Relaxed surfaces of SnVO4 (I41md)

Miller indices refer to the conventional cell with roughly a = 6.5 Å, c = 6.1 Å. A slab's termination, or an adsorbate's site, needn't be the most stable one. Unless it was free, the lattice is the bulk crystal's, which may come from another functional.

A (100) slab (32 O, 8 Sn and 8 V atoms, net moment 8 μB), relaxed in r2SCAN:
48
Lattice="6.1967 0 0 0 6.5131 0 0 0 26.9685" pbc="T T F"
O 4.534 0 7.165
O 1.721 0 7.334
V 3.206 0 8.206
O 6.136 2.043 8.333
O 6.136 4.47 8.333
O 3.199 2.01 8.408
O 3.199 4.503 8.408
Sn 0.002 0 8.467
Sn 1.575 3.257 8.673
V 4.642 3.257 8.796
O 4.572 0 9.699
O 1.53 0 9.873
O 4.676 3.257 10.52
O 1.475 3.257 10.631
V 1.516 0 11.661
Sn 4.617 0 11.742
O 0.028 1.311 11.82
O 3.005 1.254 11.78
O 0.028 5.202 11.82
O 3.005 5.259 11.78
Sn 3.04 3.257 11.983
V 6.166 3.257 11.963
O 1.426 3.257 13.188
O 4.696 3.257 13.169
O 1.597 0 13.8
O 4.525 0 13.78
V 3.067 0 15.006
Sn 6.138 0 14.985
O 3.127 1.945 15.148
O 3.127 4.568 15.148
O 6.103 2.002 15.189
Sn 1.519 3.257 15.227
O 6.103 4.511 15.189
V 4.614 3.257 15.308
O 4.573 0 16.337
O 1.578 0 16.449
O 4.628 3.257 17.096
O 1.473 3.257 17.269
V 1.544 0 18.172
Sn 4.673 0 18.295
Sn 3.1 3.257 18.502
O 0.101 1.246 18.561
O 3.037 1.214 18.636
O 0.101 5.267 18.561
O 3.037 5.3 18.636
V 0.108 3.257 18.763
O 4.819 3.257 19.635
O 1.436 3.257 19.804
